Relaxed crystal structures

Ni4SiP (Pmc21), relaxed in r2SCAN:
{"group": "Pmc2_1", "cell": {"a": 3.437, "b": 6.696, "c": 5.734}, "sites": [["Ni", "2a", 0, 0.8048, 0.84], ["Ni", "2a", 0, 0.4107, 0.9524], ["Si", "2a", 0, 0.8811, 0.2305], ["Ni", "2b", 0.5, 0.681, 0.1208], ["Ni", "2b", 0.5, 0.0851, 0.0213], ["P", "2b", 0.5, 0.6227, 0.7343]]}

Ni4SiP (P4/mmm), relaxed in r2SCAN:
{"group": "P4/mmm", "cell": {"a": 3.652, "c": 5.367}, "sites": [["Ni", "4i", 0, 0.5, 0.2562], ["Si", "1a", 0, 0, 0], ["P", "1d", 0.5, 0.5, 0.5]]}

Ni4GeP (Pmc21), relaxed in r2SCAN:
{"group": "Pmc2_1", "cell": {"a": 3.476, "b": 6.8, "c": 5.822}, "sites": [["Ni", "2a", 0, 0.7957, 0.836], ["Ni", "2a", 0, 0.4161, 0.9531], ["Ge", "2a", 0, 0.8814, 0.2315], ["Ni", "2b", 0.5, 0.6735, 0.1136], ["Ni", "2b", 0.5, 0.0926, 0.0276], ["P", "2b", 0.5, 0.622, 0.7324]]}

Ni4GeP (P21/m), relaxed in r2SCAN:
{"group": "P2_1/m", "cell": {"a": 5.82, "b": 3.456, "c": 6.833, "beta": 88.05}, "sites": [["Ni", "2e", 0.8596, 0.25, 0.076], ["Ni", "2e", 0.3644, 0.25, 0.4448], ["Ni", "2e", 0.9645, 0.25, 0.6516], ["Ni", "2e", 0.4558, 0.25, 0.8168], ["Ge", "2e", 0.2553, 0.25, 0.1281], ["P", "2e", 0.7502, 0.25, 0.3765]]}

Ni4SiP (Pmn21), relaxed in r2SCAN:
{"group": "Pmn2_1", "cell": {"a": 3.461, "b": 5.71, "c": 6.693}, "sites": [["Ni", "2a", 0, 0.5899, 0.062], ["Ni", "2a", 0, 0.13, 0.4332], ["Ni", "2a", 0, 0.7337, 0.6558], ["Ni", "2a", 0, 0.2046, 0.831], ["Si", "2a", 0, 0.9873, 0.1259], ["P", "2a", 0, 0.5118, 0.3744]]}

Co4SiP (Pmn21), relaxed in r2SCAN:
{"group": "Pmn2_1", "cell": {"a": 3.539, "b": 5.571, "c": 6.558}, "sites": [["Co", "2a", 0, 0.5801, 0.062], ["Co", "2a", 0, 0.1286, 0.4308], ["Co", "2a", 0, 0.7425, 0.6716], ["Co", "2a", 0, 0.2015, 0.8177], ["Si", "2a", 0, -0.0199, 0.1176], ["P", "2a", 0, 0.5141, 0.3827]]}

Ni4SiP (P-6), relaxed in r2SCAN:
{"group": "P-6", "cell": {"a": 5.917, "c": 6.467}, "sites": [["Ni", "3j", 0.2566, 0.0005, 0], ["Ni", "3k", 0.2642, 0.0084, 0.5], ["Ni", "6l", 0.6048, -0.0022, 0.2504], ["Si", "1c", "1/3", "2/3", 0], ["Si", "1e", "2/3", "1/3", 0], ["Si", "1d", "1/3", "2/3", 0.5], ["P", "1f", "2/3", "1/3", 0.5], ["P", "2g", 0, 0, 0.2506]]}

Ni4SiP (P-6), relaxed in r2SCAN:
{"group": "P-6", "cell": {"a": 5.873, "c": 6.588}, "sites": [["Ni", "6l", 0.2651, 0.0105, 0.255], ["Ni", "3j", 0.598, -0.0031, 0], ["Ni", "3k", 0.6014, -0.0086, 0.5], ["Si", "1a", 0, 0, 0], ["P", "1b", 0, 0, 0.5], ["Si", "2h", "1/3", "2/3", 0.2487], ["P", "2i", "2/3", "1/3", 0.2507]]}
